Relaxed crystal structures

V2O3(SeO3)2 (P21/c), relaxed in r2SCAN:
{"group": "P2_1/c", "cell": {"a": 8.058, "b": 10.355, "c": 10.423, "beta": 126.72}, "sites": [["V", "4e", 0.0188, 0.1032, 0.2934], ["V", "4e", 0.3721, 0.0312, 0.7167], ["Se", "4e", 0.2445, 0.3366, 0.6329], ["Se", "4e", 0.3166, 0.6559, 0.8764], ["O", "4e", 0.0865, 0.7265, 0.7269], ["O", "4e", 0.1046, 0.5491, 0.3817], ["O", "4e", 0.1381, 0.5444, 0.149], ["O", "4e", 0.223, 0.5298, 0.926], ["O", "4e", 0.2358, 0.186, 0.2903], ["O", "4e", 0.2435, 0.1777, 0.577], ["O", "4e", 0.3682, 0.5747, 0.7641], ["O", "4e", 0.4479, 0.0886, 0.8823], ["O", "4e", 0.4955, 0.6388, 0.2666]]}

VO2F (P63/m), relaxed in r2SCAN:
{"group": "P6_3/m", "cell": {"a": 10.603, "c": 3.562}, "sites": [["V", "6h", 0.4464, 0.0804, 0.25], ["O", "6h", 0.5012, 0.9258, 0.25], ["O", "6h", 0.2772, -0.0017, 0.25], ["F", "6h", 0.4963, 0.266, 0.25]]}

VO2F (P21/c), relaxed in r2SCAN:
{"group": "P2_1/c", "cell": {"a": 4.028, "b": 10.333, "c": 5.381, "beta": 89.05}, "sites": [["V", "4e", 0.098, 0.1459, 0.0652], ["O", "4e", 1.0104, 0.234, 0.3315], ["O", "4e", 0.4901, 0.138, 0.0549], ["F", "4e", -0.0047, 0.9823, 0.2131]]}

VO2F (Pmna), relaxed in r2SCAN:
{"group": "Pmna", "cell": {"a": 7.517, "b": 4.498, "c": 6.675}, "sites": [["V", "4g", 0.25, 0.1243, 0.25], ["O", "4e", 0.2151, 0, 0], ["O", "4g", 0.25, 0.4733, 0.25], ["F", "4h", 0, 0.058, 0.2973]]}

KV3Mo2O14 (Cm), relaxed in r2SCAN:
{"group": "Cm", "cell": {"a": 8.883, "b": 15.669, "c": 4.41, "beta": 89.03}, "sites": [["K", "2a", 0.6232, 0, -0.038], ["V", "2a", 0.2241, 0, 0.4718], ["V", "4b", 0.8964, 0.1082, 0.4687], ["Mo", "4b", -0.0008, 0.3299, 0.4622], ["O", "2a", 0.2364, 0, 0.8291], ["O", "4b", 0.8818, 0.1104, 0.8279], ["O", "4b", -0.0005, 0.3328, 0.8491], ["O", "2a", 0.8368, 0, 0.3803], ["O", "4b", 0.0858, 0.0802, 0.3911], ["O", "4b", 0.3807, 0.0825, 0.3572], ["O", "4b", 0.938, 0.225, 0.3607], ["O", "4b", 0.6873, 0.1421, 0.355]]}

RbV3Mo2O14 (Cm), relaxed in r2SCAN:
{"group": "Cm", "cell": {"a": 8.874, "b": 15.71, "c": 4.482, "beta": 89.21}, "sites": [["Rb", "2a", 0.6137, 0, 0.946], ["V", "2a", 0.2248, 0, 0.4726], ["V", "4b", 0.8965, 0.1081, 0.4683], ["Mo", "4b", 0.9977, 0.3282, 0.463], ["O", "2a", 0.2378, 0, 0.8241], ["O", "4b", 0.8835, 0.1112, 0.8213], ["O", "4b", 0.9959, 0.3286, 0.8433], ["O", "2a", 0.8368, 0, 0.3823], ["O", "4b", 0.0859, 0.0797, 0.3921], ["O", "4b", 0.3802, 0.0834, 0.3603], ["O", "4b", 0.938, 0.224, 0.3543], ["O", "4b", 0.6857, 0.143, 0.3605]]}

KV3O6(SeO3)2 (Cm), relaxed in r2SCAN:
{"group": "Cm", "cell": {"a": 8.479, "b": 14.765, "c": 4.535, "beta": 87.5}, "sites": [["K", "2a", 0.6221, 0, 0.987], ["V", "2a", 0.2354, 0, 0.4788], ["V", "4b", 0.8882, 0.1165, 0.4783], ["Se", "4b", -0.0053, 0.3298, 0.5234], ["O", "2a", 0.2568, 0, 0.8245], ["O", "4b", 0.8676, 0.1253, 0.8267], ["O", "2a", 0.8297, 0, 0.4073], ["O", "4b", 0.0878, 0.0843, 0.4138], ["O", "4b", 0.3959, 0.0878, 0.3412], ["O", "4b", 0.9379, 0.2377, 0.3355], ["O", "4b", 0.6732, 0.1502, 0.3533]]}

K2V4O10(SeO3) (P1), relaxed in r2SCAN:
{"group": "P1", "cell": {"a": 8.508, "b": 8.45, "c": 5.351, "alpha": 91.54, "beta": 87.99, "gamma": 120.13}, "sites": [["K", "1a", 0.605, 0.985, 0], ["K", "1a", 0.0175, 0.6293, 0.006], ["V", "1a", 0.2296, 0.0196, 0.4886], ["V", "1a", -0.0158, 0.2473, 0.4944], ["V", "1a", 0.7655, 0.7814, 0.4665], ["V", "1a", 0.3275, 0.6759, 0.4614], ["Se", "1a", 0.653, 0.3464, 0.4814], ["O", "1a", 0.2563, -0.0021, 0.7761], ["O", "1a", -0.069, 0.2751, 0.7768], ["O", "1a", 0.7459, 0.7594, 0.7625], ["O", "1a", 0.3265, 0.6878, 0.7631], ["O", "1a", 0.8249, 0.0091, 0.3989], ["O", "1a", 0.0094, 0.8536, 0.3979], ["O", "1a", 0.153, 0.1896, 0.5107], ["O", "1a", 0.4523, 0.2102, 0.3367], ["O", "1a", 0.7835, 0.2769, 0.3251], ["O", "1a", 0.7273, 0.5465, 0.3292], ["O", "1a", 0.1335, 0.4745, 0.3585], ["O", "1a", 0.5325, 0.6982, 0.3502], ["O", "1a", 0.3144, 0.8585, 0.3474]]}

K3V4O10(BO3) (P3), relaxed in HSEsol:
{"group": "P3", "cell": {"a": 8.203, "c": 5.264}, "sites": [["K", "3d", 0.6148, -0.0293, 0], ["V", "3d", 0.2618, 0.0394, 0.4877], ["V", "1b", "1/3", "2/3", 0.4673], ["B", "1c", "2/3", "1/3", 0.341], ["O", "3d", 0.3082, 0.0477, 0.7807], ["O", "1b", "1/3", "2/3", 0.7748], ["O", "3d", 0.1614, 0.1837, 0.4505], ["O", "3d", 0.4774, 0.2162, 0.3318], ["O", "3d", 0.1404, 0.4681, 0.3537]]}

K2V4O10(TeO3) (P1), relaxed in HSEsol:
{"group": "P1", "cell": {"a": 8.568, "b": 8.546, "c": 5.891, "alpha": 100.67, "beta": 78.64, "gamma": 120.7}, "sites": [["K", "1a", 0.605, 0.985, 0], ["K", "1a", 0.028, 0.5839, 0.0198], ["V", "1a", 0.1966, 0.0114, 0.436], ["V", "1a", 0.9678, 0.2469, 0.4482], ["V", "1a", 0.749, 0.7915, 0.3925], ["V", "1a", 0.3156, 0.687, 0.4245], ["Te", "1a", 0.6346, 0.3653, 0.4636], ["O", "1a", 0.1814, 1.0008, 0.701], ["O", "1a", 0.8911, 0.2738, 0.7131], ["O", "1a", 0.7098, 0.7858, 0.6631], ["O", "1a", 0.315, 0.7285, 0.7005], ["O", "1a", 0.8176, 0.0146, 0.3336], ["O", "1a", -0.0093, 0.8519, 0.3253], ["O", "1a", 0.1313, 0.1888, 0.4497], ["O", "1a", 0.4363, 0.1844, 0.3171], ["O", "1a", 0.7979, 0.2932, 0.3041], ["O", "1a", 0.704, 0.5471, 0.276], ["O", "1a", 0.136, 0.4725, 0.348], ["O", "1a", 0.5241, 0.7111, 0.2938], ["O", "1a", 0.2851, 0.8408, 0.3155]]}

K5V10O27F (Pm), relaxed in r2SCAN:
{"group": "Pm", "cell": {"a": 8.584, "b": 15.087, "c": 5.128, "beta": 89.6}, "sites": [["K", "2c", 0.696, 0.2981, 0], ["K", "1b", 0.1175, 0.5, -0.0081], ["K", "2c", 0.1905, 0.1946, 0.0043], ["V", "1a", 0.2144, 0, 0.4749], ["V", "2c", 0.8803, 0.1242, 0.4921], ["V", "1b", 0.727, 0.5, 0.4621], ["V", "2c", 0.3869, 0.3856, 0.4691], ["V", "2c", 0.0008, 0.3371, 0.4623], ["V", "2c", 0.4921, 0.1649, 0.4751], ["O", "1a", 0.2145, 0, 0.7841], ["O", "2c", 0.8905, 0.1446, 0.796], ["O", "1b", 0.7413, 0.5, 0.7716], ["O", "2c", 0.3799, 0.376, 0.7789], ["O", "2c", 0.0014, 0.3396, 0.7791], ["O", "2c", 0.4881, 0.1733, 0.7884], ["F", "1a", 0.8106, 0, 0.5227], ["O", "2c", 0.0577, 0.0813, 0.3825], ["O", "1b", 0.33, 0.5, 0.4094], ["O", "2c", 0.5841, 0.4159, 0.3853], ["O", "2c", 0.3528, 0.0871, 0.3734], ["O", "2c", 0.9301, 0.2355, 0.354], ["O", "2c", 0.6813, 0.1408, 0.3663], ["O", "2c", 0.8799, 0.4177, 0.3379], ["O", "2c", 0.4409, 0.2675, 0.3502], ["O", "2c", 0.1877, 0.3527, 0.3386]]}
